Relaxed structures from a DFT study of these cases:
- a single Au adatom on bare TiN(100)
- a 2-atom Au cluster on bare TiN(100)
- a 3-atom Au cluster on bare TiN(100)
- a 4-atom Au cluster on bare TiN(100)
- a 5-atom Au cluster on bare TiN(100)
- a 6-atom Au cluster on bare TiN(100)

They can include metastable forms and reference structures, such as a clean host or a free molecule. Learned potentials proposed many of the starting structures, and made any amorphous part.

A slab (Au2N52Ti52), relaxed in PBEsol with the first 52 atoms held:
106
Lattice="10.77 0 0 0 10.77 0 0 0 24.9" pbc="T T F"
N 0 0 2
Ti 2.071 0.414 2
N 4.142 0.828 2
Ti 6.214 1.243 2
N 8.285 1.657 2
Ti 10.356 2.071 2
N 1.657 2.485 2
Ti 3.728 2.9 2
N 5.799 3.314 2
Ti 7.87 3.728 2
N 9.942 4.142 2
Ti 1.243 4.556 2
N 3.314 4.971 2
Ti 5.385 5.385 2
N 7.456 5.799 2
Ti 9.527 6.214 2
N 0.828 6.628 2
Ti 2.9 7.042 2
N 4.971 7.456 2
Ti 7.042 7.87 2
N 9.113 8.285 2
Ti 0.414 8.699 2
N 2.485 9.113 2
Ti 4.556 9.527 2
N 6.628 9.942 2
Ti 8.699 10.356 2
Ti 0 0 4.112
N 2.071 0.414 4.112
Ti 4.142 0.828 4.112
N 6.214 1.243 4.112
Ti 8.285 1.657 4.112
N 10.356 2.071 4.112
Ti 1.657 2.485 4.112
N 3.728 2.9 4.112
Ti 5.799 3.314 4.112
N 7.87 3.728 4.112
Ti 9.942 4.142 4.112
N 1.243 4.556 4.112
Ti 3.314 4.971 4.112
N 5.385 5.385 4.112
Ti 7.456 5.799 4.112
N 9.527 6.214 4.112
Ti 0.828 6.628 4.112
N 2.9 7.042 4.112
Ti 4.971 7.456 4.112
N 7.042 7.87 4.112
Ti 9.113 8.285 4.112
N 0.414 8.699 4.112
Ti 2.485 9.113 4.112
N 4.556 9.527 4.112
Ti 6.628 9.942 4.112
N 8.699 10.356 4.112
N 0 0.004 6.226
Ti 2.077 0.421 6.193
N 4.138 0.825 6.25
Ti 6.196 1.239 6.212
N 8.285 1.657 6.219
Ti 10.376 2.079 6.206
N 1.655 2.488 6.241
Ti 3.708 2.885 6.213
N 5.794 3.309 6.224
Ti 7.872 3.727 6.208
N 9.943 4.144 6.226
Ti 1.248 4.547 6.206
N 3.313 4.969 6.227
Ti 5.382 5.378 6.209
N 7.457 5.797 6.221
Ti 9.532 6.216 6.211
N 0.831 6.629 6.225
Ti 2.898 7.05 6.209
N 4.971 7.454 6.223
Ti 7.043 7.868 6.209
N 9.118 8.288 6.22
Ti 0.431 8.707 6.214
Ti 4.54 9.529 6.202
N 6.625 9.94 6.219
Ti 8.701 10.358 6.204
N 2.486 9.115 6.253
Ti 0.008 0.013 8.214
N 2.031 0.429 8.207
Ti 8.281 1.655 8.196
Ti 5.794 3.302 8.204
Ti 9.946 4.142 8.212
Ti 3.312 4.968 8.212
Ti 7.457 5.796 8.201
Ti 0.832 6.638 8.209
Ti 4.975 7.454 8.206
Ti 9.117 8.291 8.2
Ti 6.626 9.941 8.198
Ti 4.121 0.812 8.293
N 10.332 2.074 8.321
Ti 1.65 2.503 8.347
N 3.743 2.905 8.325
N 1.238 4.573 8.332
Ti 2.5 9.103 8.315
N 4.601 9.501 8.275
N 8.698 10.357 8.349
N 6.21 1.237 8.36
N 7.87 3.727 8.354
N 5.389 5.379 8.354
N 9.528 6.217 8.357
N 2.906 7.042 8.358
N 7.048 7.866 8.355
N 0.414 8.704 8.359
Au 3.056 10.421 10.637
Au 1.806 2.111 10.872

A slab (Au2N52Ti52), relaxed in RPBE with the first 52 atoms held:
106
Lattice="10.77 0 0 0 10.77 0 0 0 24.9" pbc="T T F"
N 0 0 2
Ti 2.071 0.414 2
N 4.142 0.828 2
Ti 6.214 1.243 2
N 8.285 1.657 2
Ti 10.356 2.071 2
N 1.657 2.485 2
Ti 3.728 2.9 2
N 5.799 3.314 2
Ti 7.87 3.728 2
N 9.942 4.142 2
Ti 1.243 4.556 2
N 3.314 4.971 2
Ti 5.385 5.385 2
N 7.456 5.799 2
Ti 9.527 6.214 2
N 0.828 6.628 2
Ti 2.9 7.042 2
N 4.971 7.456 2
Ti 7.042 7.87 2
N 9.113 8.285 2
Ti 0.414 8.699 2
N 2.485 9.113 2
Ti 4.556 9.527 2
N 6.628 9.942 2
Ti 8.699 10.356 2
Ti 0 0 4.112
N 2.071 0.414 4.112
Ti 4.142 0.828 4.112
N 6.214 1.243 4.112
Ti 8.285 1.657 4.112
N 10.356 2.071 4.112
Ti 1.657 2.485 4.112
N 3.728 2.9 4.112
Ti 5.799 3.314 4.112
N 7.87 3.728 4.112
Ti 9.942 4.142 4.112
N 1.243 4.556 4.112
Ti 3.314 4.971 4.112
N 5.385 5.385 4.112
Ti 7.456 5.799 4.112
N 9.527 6.214 4.112
Ti 0.828 6.628 4.112
N 2.9 7.042 4.112
Ti 4.971 7.456 4.112
N 7.042 7.87 4.112
Ti 9.113 8.285 4.112
N 0.414 8.699 4.112
Ti 2.485 9.113 4.112
N 4.556 9.527 4.112
Ti 6.628 9.942 4.112
N 8.699 10.356 4.112
N -0.001 0 6.278
Ti 2.071 0.416 6.27
N 4.142 0.828 6.278
Ti 6.213 1.241 6.274
N 8.285 1.657 6.278
Ti 10.358 2.072 6.27
N 1.657 2.485 6.276
Ti 3.727 2.899 6.27
N 5.799 3.314 6.278
Ti 7.87 3.73 6.275
N 9.942 4.143 6.278
Ti 1.243 4.555 6.27
N 3.314 4.97 6.278
Ti 5.387 5.388 6.277
N 7.455 5.801 6.289
Ti 9.524 6.215 6.277
N 0.829 6.627 6.278
Ti 2.902 7.042 6.275
N 4.972 7.457 6.289
Ti 7.042 7.871 6.258
N 9.112 8.284 6.291
Ti 0.412 8.699 6.274
N 2.485 9.114 6.278
Ti 4.56 9.526 6.277
N 6.629 9.94 6.29
Ti 8.697 10.352 6.277
Ti 0 0.008 8.305
Ti 4.134 0.828 8.305
Ti 8.29 1.668 8.305
Ti 1.657 2.486 8.304
Ti 5.795 3.303 8.305
Ti 9.949 4.143 8.305
Ti 3.314 4.963 8.305
Ti 7.46 5.755 8.323
Ti 0.84 6.623 8.306
Ti 4.927 7.452 8.322
Ti 9.159 8.289 8.326
Ti 2.474 9.118 8.305
Ti 6.623 9.987 8.325
N 2.071 0.417 8.477
N 6.212 1.243 8.488
N 10.359 2.071 8.477
N 3.725 2.9 8.477
N 7.872 3.727 8.488
N 1.243 4.554 8.477
N 5.38 5.377 8.46
N 9.536 6.208 8.459
N 2.899 7.04 8.488
N 7.04 7.868 8.481
N 0.415 8.701 8.488
N 4.548 9.533 8.459
N 8.704 10.365 8.458
Au 7.062 7.897 10.623
Au 7.079 7.933 13.16

A slab (Au2N52Ti52), relaxed in PBEsol with the first 52 atoms held:
106
Lattice="10.77 0 0 0 10.77 0 0 0 24.9" pbc="T T F"
N 0 0 2
Ti 2.071 0.414 2
N 4.142 0.828 2
Ti 6.214 1.243 2
N 8.285 1.657 2
Ti 10.356 2.071 2
N 1.657 2.485 2
Ti 3.728 2.9 2
N 5.799 3.314 2
Ti 7.87 3.728 2
N 9.942 4.142 2
Ti 1.243 4.556 2
N 3.314 4.971 2
Ti 5.385 5.385 2
N 7.456 5.799 2
Ti 9.527 6.214 2
N 0.828 6.628 2
Ti 2.9 7.042 2
N 4.971 7.456 2
Ti 7.042 7.87 2
N 9.113 8.285 2
Ti 0.414 8.699 2
N 2.485 9.113 2
Ti 4.556 9.527 2
N 6.628 9.942 2
Ti 8.699 10.356 2
Ti 0 0 4.112
N 2.071 0.414 4.112
Ti 4.142 0.828 4.112
N 6.214 1.243 4.112
Ti 8.285 1.657 4.112
N 10.356 2.071 4.112
Ti 1.657 2.485 4.112
N 3.728 2.9 4.112
Ti 5.799 3.314 4.112
N 7.87 3.728 4.112
Ti 9.942 4.142 4.112
N 1.243 4.556 4.112
Ti 3.314 4.971 4.112
N 5.385 5.385 4.112
Ti 7.456 5.799 4.112
N 9.527 6.214 4.112
Ti 0.828 6.628 4.112
N 2.9 7.042 4.112
Ti 4.971 7.456 4.112
N 7.042 7.87 4.112
Ti 9.113 8.285 4.112
N 0.414 8.699 4.112
Ti 2.485 9.113 4.112
N 4.556 9.527 4.112
Ti 6.628 9.942 4.112
N 8.699 10.356 4.112
N 0 0.001 6.22
Ti 2.071 0.416 6.204
N 4.142 0.829 6.22
Ti 6.213 1.243 6.205
N 8.286 1.657 6.219
Ti 10.358 2.072 6.203
N 1.657 2.485 6.218
Ti 3.726 2.899 6.204
N 5.798 3.314 6.219
Ti 7.87 3.729 6.206
N 9.942 4.143 6.22
Ti 1.243 4.555 6.203
N 3.314 4.97 6.22
Ti 5.386 5.388 6.21
N 7.455 5.799 6.23
Ti 9.524 6.215 6.21
N 0.829 6.627 6.219
Ti 2.901 7.042 6.207
N 4.971 7.457 6.229
Ti 7.042 7.871 6.197
N 9.113 8.284 6.232
Ti 0.414 8.699 6.205
N 2.485 9.114 6.219
Ti 4.561 9.526 6.21
N 6.628 9.942 6.232
Ti 8.697 10.352 6.21
Ti -0.001 0.008 8.201
Ti 4.134 0.828 8.201
Ti 8.29 1.668 8.2
Ti 1.657 2.485 8.2
Ti 5.794 3.303 8.201
Ti 9.949 4.143 8.2
Ti 3.314 4.963 8.201
Ti 7.461 5.747 8.217
Ti 0.839 6.622 8.201
Ti 4.92 7.451 8.216
Ti 9.169 8.29 8.221
Ti 2.474 9.118 8.2
Ti 6.621 9.996 8.22
N 5.38 5.377 8.345
N 9.536 6.208 8.342
N 7.035 7.865 8.313
N 4.548 9.533 8.344
N 8.705 10.365 8.341
N 2.072 0.417 8.355
N 6.212 1.244 8.365
N 10.359 2.071 8.355
N 3.725 2.9 8.355
N 7.872 3.726 8.365
N 1.243 4.553 8.355
N 2.897 7.04 8.365
N 0.415 8.701 8.364
Au 7.104 7.921 10.37
Au 7.186 7.983 12.845

A slab (Au3N52Ti52, net moment 0.7 μB), relaxed in r2SCAN+rVV10 with the first 52 atoms held:
107
Lattice="10.77 0 0 0 10.77 0 0 0 24.9" pbc="T T F"
N 0 0 2
Ti 2.071 0.414 2
N 4.142 0.828 2
Ti 6.214 1.243 2
N 8.285 1.657 2
Ti 10.356 2.071 2
N 1.657 2.485 2
Ti 3.728 2.9 2
N 5.799 3.314 2
Ti 7.87 3.728 2
N 9.942 4.142 2
Ti 1.243 4.556 2
N 3.314 4.971 2
Ti 5.385 5.385 2
N 7.456 5.799 2
Ti 9.527 6.214 2
N 0.828 6.628 2
Ti 2.9 7.042 2
N 4.971 7.456 2
Ti 7.042 7.87 2
N 9.113 8.285 2
Ti 0.414 8.699 2
N 2.485 9.113 2
Ti 4.556 9.527 2
N 6.628 9.942 2
Ti 8.699 10.356 2
Ti 0 0 4.112
N 2.071 0.414 4.112
Ti 4.142 0.828 4.112
N 6.214 1.243 4.112
Ti 8.285 1.657 4.112
N 10.356 2.071 4.112
Ti 1.657 2.485 4.112
N 3.728 2.9 4.112
Ti 5.799 3.314 4.112
N 7.87 3.728 4.112
Ti 9.942 4.142 4.112
N 1.243 4.556 4.112
Ti 3.314 4.971 4.112
N 5.385 5.385 4.112
Ti 7.456 5.799 4.112
N 9.527 6.214 4.112
Ti 0.828 6.628 4.112
N 2.9 7.042 4.112
Ti 4.971 7.456 4.112
N 7.042 7.87 4.112
Ti 9.113 8.285 4.112
N 0.414 8.699 4.112
Ti 2.485 9.113 4.112
N 4.556 9.527 4.112
Ti 6.628 9.942 4.112
N 8.699 10.356 4.112
Ti 2.067 0.407 6.228
N 4.144 0.828 6.242
Ti 6.228 1.245 6.233
Ti 10.341 2.083 6.224
N 1.655 2.485 6.244
Ti 3.728 2.899 6.225
N 5.801 3.314 6.246
Ti 7.884 3.717 6.225
Ti 1.229 4.568 6.225
N 3.312 4.971 6.246
Ti 5.385 5.386 6.225
N 7.459 5.8 6.244
Ti 9.543 6.202 6.224
Ti 2.885 7.039 6.233
N 4.969 7.457 6.242
Ti 7.046 7.878 6.228
N 9.115 8.286 6.246
Ti 0.416 8.68 6.229
N 2.484 9.111 6.248
Ti 4.556 9.527 6.233
N 6.629 9.944 6.247
Ti 8.697 10.375 6.228
N 10.768 10.768 6.246
N 8.285 1.658 6.264
N 9.941 4.142 6.257
N 0.828 6.627 6.264
Ti 10.763 0.001 8.245
Ti 4.139 0.83 8.239
Ti 1.655 2.484 8.238
Ti 5.802 3.312 8.247
Ti 3.311 4.973 8.246
Ti 7.458 5.801 8.238
Ti 4.974 7.455 8.239
Ti 9.12 8.284 8.245
N 10.378 2.062 8.322
N 7.851 3.746 8.322
Ti 9.941 4.142 8.336
N 1.262 4.539 8.323
N 9.505 6.223 8.321
Ti 2.48 9.108 8.252
Ti 6.633 9.947 8.252
N 2.071 0.412 8.388
N 6.197 1.242 8.366
Ti 8.29 1.666 8.379
N 3.728 2.897 8.387
N 5.385 5.388 8.387
Ti 0.823 6.618 8.379
N 2.915 7.042 8.366
N 7.042 7.873 8.388
N 0.409 8.711 8.364
N 4.556 9.527 8.392
N 8.704 10.344 8.365
Au 8.476 1.96 10.962
Au 9.939 4.144 11.011
Au 0.632 6.328 10.962

A slab (Au3N52Ti52), relaxed in r2SCAN+rVV10 with the first 52 atoms held:
107
Lattice="10.77 0 0 0 10.77 0 0 0 24.9" pbc="T T F"
N 0 0 2
Ti 2.071 0.414 2
N 4.142 0.828 2
Ti 6.214 1.243 2
N 8.285 1.657 2
Ti 10.356 2.071 2
N 1.657 2.485 2
Ti 3.728 2.9 2
N 5.799 3.314 2
Ti 7.87 3.728 2
N 9.942 4.142 2
Ti 1.243 4.556 2
N 3.314 4.971 2
Ti 5.385 5.385 2
N 7.456 5.799 2
Ti 9.527 6.214 2
N 0.828 6.628 2
Ti 2.9 7.042 2
N 4.971 7.456 2
Ti 7.042 7.87 2
N 9.113 8.285 2
Ti 0.414 8.699 2
N 2.485 9.113 2
Ti 4.556 9.527 2
N 6.628 9.942 2
Ti 8.699 10.356 2
Ti 0 0 4.112
N 2.071 0.414 4.112
Ti 4.142 0.828 4.112
N 6.214 1.243 4.112
Ti 8.285 1.657 4.112
N 10.356 2.071 4.112
Ti 1.657 2.485 4.112
N 3.728 2.9 4.112
Ti 5.799 3.314 4.112
N 7.87 3.728 4.112
Ti 9.942 4.142 4.112
N 1.243 4.556 4.112
Ti 3.314 4.971 4.112
N 5.385 5.385 4.112
Ti 7.456 5.799 4.112
N 9.527 6.214 4.112
Ti 0.828 6.628 4.112
N 2.9 7.042 4.112
Ti 4.971 7.456 4.112
N 7.042 7.87 4.112
Ti 9.113 8.285 4.112
N 0.414 8.699 4.112
Ti 2.485 9.113 4.112
N 4.556 9.527 4.112
Ti 6.628 9.942 4.112
N 8.699 10.356 4.112
Ti 2.073 0.412 6.225
N 4.147 0.83 6.238
Ti 6.231 1.245 6.231
Ti 10.339 2.068 6.212
N 1.657 2.483 6.239
Ti 3.733 2.897 6.217
N 5.799 3.315 6.241
Ti 7.879 3.713 6.218
Ti 1.23 4.555 6.236
N 3.311 4.97 6.239
Ti 5.384 5.388 6.225
N 7.455 5.801 6.248
Ti 9.526 6.204 6.225
N 0.825 6.624 6.25
Ti 2.894 7.041 6.232
N 4.969 7.46 6.24
Ti 7.047 7.88 6.229
Ti 0.408 8.693 6.233
N 2.484 9.113 6.241
Ti 4.559 9.532 6.228
N 6.629 9.945 6.246
Ti 8.696 10.37 6.231
N 0.001 10.768 6.242
N 8.286 1.656 6.273
N 9.939 4.139 6.267
N 9.112 8.286 6.254
Ti 0.007 0.012 8.243
Ti 4.143 0.83 8.236
Ti 1.676 2.483 8.232
Ti 5.798 3.309 8.24
Ti 3.321 4.965 8.238
Ti 7.396 5.804 8.248
Ti 4.959 7.465 8.239
Ti 2.484 9.119 8.24
N 10.396 2.053 8.305
N 7.825 3.758 8.258
Ti 9.949 4.048 8.316
Ti 0.863 6.628 8.254
Ti 9.111 8.328 8.257
Ti 6.625 9.95 8.25
N 2.078 0.41 8.388
N 6.209 1.247 8.389
Ti 8.284 1.647 8.406
N 3.729 2.896 8.383
N 1.246 4.542 8.383
N 5.382 5.387 8.396
N 9.535 6.244 8.379
N 2.9 7.043 8.4
N 7.033 7.881 8.374
N 0.42 8.699 8.382
N 4.556 9.531 8.39
N 8.701 10.361 8.406
Au 9.339 5.822 10.428
Au 8.836 2.877 10.753
Au 9.032 4.852 12.713

A slab (Au3N52Ti52), relaxed in r2SCAN+rVV10 with the first 52 atoms held:
107
Lattice="10.77 0 0 0 10.77 0 0 0 24.9" pbc="T T F"
N 0 0 2
Ti 2.071 0.414 2
N 4.142 0.828 2
Ti 6.214 1.243 2
N 8.285 1.657 2
Ti 10.356 2.071 2
N 1.657 2.485 2
Ti 3.728 2.9 2
N 5.799 3.314 2
Ti 7.87 3.728 2
N 9.942 4.142 2
Ti 1.243 4.556 2
N 3.314 4.971 2
Ti 5.385 5.385 2
N 7.456 5.799 2
Ti 9.527 6.214 2
N 0.828 6.628 2
Ti 2.9 7.042 2
N 4.971 7.456 2
Ti 7.042 7.87 2
N 9.113 8.285 2
Ti 0.414 8.699 2
N 2.485 9.113 2
Ti 4.556 9.527 2
N 6.628 9.942 2
Ti 8.699 10.356 2
Ti 0 0 4.112
N 2.071 0.414 4.112
Ti 4.142 0.828 4.112
N 6.214 1.243 4.112
Ti 8.285 1.657 4.112
N 10.356 2.071 4.112
Ti 1.657 2.485 4.112
N 3.728 2.9 4.112
Ti 5.799 3.314 4.112
N 7.87 3.728 4.112
Ti 9.942 4.142 4.112
N 1.243 4.556 4.112
Ti 3.314 4.971 4.112
N 5.385 5.385 4.112
Ti 7.456 5.799 4.112
N 9.527 6.214 4.112
Ti 0.828 6.628 4.112
N 2.9 7.042 4.112
Ti 4.971 7.456 4.112
N 7.042 7.87 4.112
Ti 9.113 8.285 4.112
N 0.414 8.699 4.112
Ti 2.485 9.113 4.112
N 4.556 9.527 4.112
Ti 6.628 9.942 4.112
N 8.699 10.356 4.112
Ti 2.09 0.419 6.233
Ti 6.195 1.254 6.221
N 8.287 1.653 6.238
Ti 10.364 2.068 6.221
N 1.66 2.488 6.242
Ti 3.745 2.886 6.222
Ti 7.854 3.742 6.221
N 9.938 4.14 6.242
Ti 1.235 4.56 6.221
N 3.312 4.975 6.238
Ti 5.404 5.374 6.222
Ti 9.508 6.208 6.233
N 0.823 6.629 6.241
Ti 2.898 7.056 6.225
N 4.969 7.46 6.245
Ti 7.041 7.847 6.228
N 9.112 8.279 6.248
Ti 0.414 8.699 6.235
N 2.486 9.119 6.247
Ti 4.557 9.551 6.228
N 6.629 9.937 6.245
Ti 8.701 10.342 6.225
N 0.005 10.769 6.241
N 4.146 0.834 6.281
N 5.799 3.314 6.297
N 7.452 5.794 6.281
Ti 8.296 1.647 8.224
Ti 1.655 2.492 8.239
Ti 9.943 4.136 8.24
Ti 3.302 4.981 8.224
Ti 0.83 6.63 8.238
Ti 4.964 7.459 8.24
Ti 6.634 9.94 8.241
Ti 10.768 10.768 8.239
N 6.271 1.224 8.287
N 3.691 2.946 8.29
N 7.908 3.682 8.285
N 5.328 5.404 8.292
Ti 9.107 8.273 8.251
Ti 2.491 9.125 8.25
N 2.076 0.422 8.391
Ti 4.153 0.843 8.416
N 10.36 2.067 8.38
Ti 5.799 3.314 8.436
N 1.238 4.561 8.38
Ti 7.444 5.786 8.416
N 9.522 6.205 8.39
N 2.894 7.052 8.383
N 7.037 7.861 8.387
N 0.414 8.699 8.387
N 4.561 9.538 8.386
N 8.704 10.346 8.383
Au 4.969 1.984 10.707
Au 6.711 4.59 10.706
Au 6.024 3.163 12.817

A slab (Au3N52Ti52), relaxed in RPBE with the first 52 atoms held:
107
Lattice="10.77 0 0 0 10.77 0 0 0 24.9" pbc="T T F"
N 0 0 2
Ti 2.071 0.414 2
N 4.142 0.828 2
Ti 6.214 1.243 2
N 8.285 1.657 2
Ti 10.356 2.071 2
N 1.657 2.485 2
Ti 3.728 2.9 2
N 5.799 3.314 2
Ti 7.87 3.728 2
N 9.942 4.142 2
Ti 1.243 4.556 2
N 3.314 4.971 2
Ti 5.385 5.385 2
N 7.456 5.799 2
Ti 9.527 6.214 2
N 0.828 6.628 2
Ti 2.9 7.042 2
N 4.971 7.456 2
Ti 7.042 7.87 2
N 9.113 8.285 2
Ti 0.414 8.699 2
N 2.485 9.113 2
Ti 4.556 9.527 2
N 6.628 9.942 2
Ti 8.699 10.356 2
Ti 0 0 4.112
N 2.071 0.414 4.112
Ti 4.142 0.828 4.112
N 6.214 1.243 4.112
Ti 8.285 1.657 4.112
N 10.356 2.071 4.112
Ti 1.657 2.485 4.112
N 3.728 2.9 4.112
Ti 5.799 3.314 4.112
N 7.87 3.728 4.112
Ti 9.942 4.142 4.112
N 1.243 4.556 4.112
Ti 3.314 4.971 4.112
N 5.385 5.385 4.112
Ti 7.456 5.799 4.112
N 9.527 6.214 4.112
Ti 0.828 6.628 4.112
N 2.9 7.042 4.112
Ti 4.971 7.456 4.112
N 7.042 7.87 4.112
Ti 9.113 8.285 4.112
N 0.414 8.699 4.112
Ti 2.485 9.113 4.112
N 4.556 9.527 4.112
Ti 6.628 9.942 4.112
N 8.699 10.356 4.112
Ti 2.067 0.408 6.274
N 4.144 0.828 6.279
Ti 6.228 1.245 6.281
N 8.285 1.658 6.306
Ti 10.341 2.082 6.273
N 1.654 2.486 6.28
Ti 3.728 2.899 6.27
N 5.801 3.314 6.284
Ti 7.883 3.717 6.274
N 9.942 4.142 6.3
Ti 1.23 4.568 6.274
N 3.312 4.971 6.284
Ti 5.385 5.386 6.271
N 7.459 5.799 6.28
Ti 9.542 6.202 6.273
N 0.828 6.627 6.306
Ti 2.885 7.039 6.281
N 4.969 7.457 6.279
Ti 7.046 7.877 6.274
N 9.115 8.286 6.283
Ti 0.415 8.68 6.276
N 2.484 9.11 6.286
Ti 4.556 9.527 6.28
N 6.63 9.945 6.285
Ti 8.698 10.374 6.276
N 10.768 10.768 6.283
Ti 10.764 0 8.31
Ti 4.139 0.828 8.305
Ti 1.658 2.482 8.302
Ti 5.8 3.311 8.312
Ti 3.314 4.973 8.312
Ti 7.455 5.802 8.302
Ti 4.974 7.456 8.305
Ti 9.119 8.285 8.31
Ti 2.481 9.109 8.318
Ti 6.632 9.946 8.318
N 10.376 2.063 8.413
N 7.853 3.744 8.413
Ti 9.942 4.142 8.411
N 1.26 4.541 8.413
N 9.507 6.222 8.413
N 2.071 0.412 8.475
N 6.199 1.242 8.456
Ti 8.291 1.67 8.456
N 3.728 2.897 8.473
N 5.385 5.388 8.473
Ti 0.822 6.615 8.456
N 2.914 7.042 8.456
N 7.042 7.873 8.475
N 0.41 8.709 8.454
N 4.556 9.527 8.48
N 8.704 10.345 8.454
Au 8.453 1.922 11.172
Au 9.936 4.146 11.215
Au 0.664 6.36 11.171

A slab (Au3N52Ti52), relaxed in PBEsol with the first 52 atoms held:
107
Lattice="10.77 0 0 0 10.77 0 0 0 24.9" pbc="T T F"
N 0 0 2
Ti 2.071 0.414 2
N 4.142 0.828 2
Ti 6.214 1.243 2
N 8.285 1.657 2
Ti 10.356 2.071 2
N 1.657 2.485 2
Ti 3.728 2.9 2
N 5.799 3.314 2
Ti 7.87 3.728 2
N 9.942 4.142 2
Ti 1.243 4.556 2
N 3.314 4.971 2
Ti 5.385 5.385 2
N 7.456 5.799 2
Ti 9.527 6.214 2
N 0.828 6.628 2
Ti 2.9 7.042 2
N 4.971 7.456 2
Ti 7.042 7.87 2
N 9.113 8.285 2
Ti 0.414 8.699 2
N 2.485 9.113 2
Ti 4.556 9.527 2
N 6.628 9.942 2
Ti 8.699 10.356 2
Ti 0 0 4.112
N 2.071 0.414 4.112
Ti 4.142 0.828 4.112
N 6.214 1.243 4.112
Ti 8.285 1.657 4.112
N 10.356 2.071 4.112
Ti 1.657 2.485 4.112
N 3.728 2.9 4.112
Ti 5.799 3.314 4.112
N 7.87 3.728 4.112
Ti 9.942 4.142 4.112
N 1.243 4.556 4.112
Ti 3.314 4.971 4.112
N 5.385 5.385 4.112
Ti 7.456 5.799 4.112
N 9.527 6.214 4.112
Ti 0.828 6.628 4.112
N 2.9 7.042 4.112
Ti 4.971 7.456 4.112
N 7.042 7.87 4.112
Ti 9.113 8.285 4.112
N 0.414 8.699 4.112
Ti 2.485 9.113 4.112
N 4.556 9.527 4.112
Ti 6.628 9.942 4.112
N 8.699 10.356 4.112
Ti 2.067 0.407 6.207
N 4.145 0.828 6.221
Ti 6.229 1.246 6.213
N 8.285 1.659 6.242
Ti 10.34 2.083 6.204
N 1.654 2.485 6.223
Ti 3.729 2.899 6.204
N 5.802 3.314 6.226
Ti 7.884 3.716 6.205
N 9.941 4.142 6.236
Ti 1.229 4.568 6.205
N 3.311 4.971 6.226
Ti 5.385 5.386 6.204
N 7.459 5.8 6.223
Ti 9.543 6.202 6.204
N 0.828 6.626 6.242
Ti 2.884 7.039 6.213
N 4.968 7.456 6.221
Ti 7.046 7.878 6.207
N 9.115 8.287 6.226
Ti 0.416 8.68 6.209
N 2.484 9.11 6.227
Ti 4.556 9.527 6.212
N 6.629 9.944 6.227
Ti 8.697 10.375 6.209
N 10.768 10.768 6.226
Ti 10.763 0 8.208
Ti 4.14 0.829 8.2
Ti 1.656 2.483 8.2
Ti 5.802 3.312 8.209
Ti 3.311 4.973 8.209
Ti 7.457 5.801 8.2
Ti 4.973 7.455 8.2
Ti 9.12 8.284 8.208
Ti 2.48 9.108 8.213
Ti 6.633 9.947 8.213
N 6.197 1.242 8.339
Ti 8.291 1.668 8.326
N 10.38 2.061 8.295
N 7.85 3.748 8.295
Ti 9.941 4.142 8.292
N 1.263 4.537 8.296
N 9.502 6.223 8.295
Ti 0.822 6.616 8.326
N 2.916 7.043 8.339
N 0.409 8.711 8.338
N 8.704 10.344 8.338
N 2.072 0.411 8.354
N 3.729 2.897 8.352
N 5.384 5.388 8.352
N 7.041 7.873 8.354
N 4.556 9.527 8.358
Au 8.483 1.98 10.912
Au 0.629 6.308 10.912
Au 9.942 4.143 10.964

A slab (Au3N52Ti52), relaxed in RPBE with the first 52 atoms held:
107
Lattice="10.77 0 0 0 10.77 0 0 0 24.9" pbc="T T F"
N 0 0 2
Ti 2.071 0.414 2
N 4.142 0.828 2
Ti 6.214 1.243 2
N 8.285 1.657 2
Ti 10.356 2.071 2
N 1.657 2.485 2
Ti 3.728 2.9 2
N 5.799 3.314 2
Ti 7.87 3.728 2
N 9.942 4.142 2
Ti 1.243 4.556 2
N 3.314 4.971 2
Ti 5.385 5.385 2
N 7.456 5.799 2
Ti 9.527 6.214 2
N 0.828 6.628 2
Ti 2.9 7.042 2
N 4.971 7.456 2
Ti 7.042 7.87 2
N 9.113 8.285 2
Ti 0.414 8.699 2
N 2.485 9.113 2
Ti 4.556 9.527 2
N 6.628 9.942 2
Ti 8.699 10.356 2
Ti 0 0 4.112
N 2.071 0.414 4.112
Ti 4.142 0.828 4.112
N 6.214 1.243 4.112
Ti 8.285 1.657 4.112
N 10.356 2.071 4.112
Ti 1.657 2.485 4.112
N 3.728 2.9 4.112
Ti 5.799 3.314 4.112
N 7.87 3.728 4.112
Ti 9.942 4.142 4.112
N 1.243 4.556 4.112
Ti 3.314 4.971 4.112
N 5.385 5.385 4.112
Ti 7.456 5.799 4.112
N 9.527 6.214 4.112
Ti 0.828 6.628 4.112
N 2.9 7.042 4.112
Ti 4.971 7.456 4.112
N 7.042 7.87 4.112
Ti 9.113 8.285 4.112
N 0.414 8.699 4.112
Ti 2.485 9.113 4.112
N 4.556 9.527 4.112
Ti 6.628 9.942 4.112
N 8.699 10.356 4.112
Ti 2.073 0.412 6.271
N 4.147 0.83 6.276
Ti 6.231 1.244 6.277
N 8.286 1.655 6.313
Ti 10.337 2.069 6.26
N 1.655 2.483 6.276
Ti 3.733 2.896 6.263
N 5.8 3.314 6.278
Ti 7.878 3.712 6.263
N 9.938 4.141 6.309
Ti 1.23 4.555 6.281
N 3.311 4.97 6.277
Ti 5.387 5.388 6.272
N 7.458 5.8 6.29
Ti 9.527 6.205 6.266
N 0.824 6.623 6.288
Ti 2.892 7.041 6.28
N 4.969 7.459 6.278
Ti 7.047 7.879 6.274
N 9.112 8.285 6.289
Ti 0.408 8.692 6.279
N 2.484 9.112 6.279
Ti 4.559 9.532 6.274
N 6.629 9.945 6.285
Ti 8.696 10.369 6.28
N 0 10.768 6.28
Ti 0.006 0.01 8.31
Ti 4.142 0.829 8.303
Ti 1.673 2.484 8.297
Ti 5.797 3.309 8.306
N 7.833 3.75 8.343
Ti 3.322 4.966 8.303
Ti 7.408 5.806 8.319
Ti 0.856 6.625 8.324
Ti 4.96 7.463 8.305
Ti 9.112 8.319 8.322
Ti 2.484 9.117 8.306
Ti 6.625 9.95 8.318
N 10.39 2.055 8.392
Ti 9.94 4.063 8.389
N 2.076 0.41 8.474
N 6.209 1.247 8.476
Ti 8.287 1.653 8.495
N 3.728 2.896 8.469
N 1.248 4.543 8.463
N 5.382 5.386 8.483
N 9.531 6.237 8.517
N 2.9 7.041 8.488
N 7.032 7.88 8.457
N 0.42 8.7 8.466
N 4.556 9.53 8.478
N 8.701 10.359 8.493
Au 9.353 5.796 10.629
Au 8.832 2.783 10.961
Au 9.096 4.86 12.993
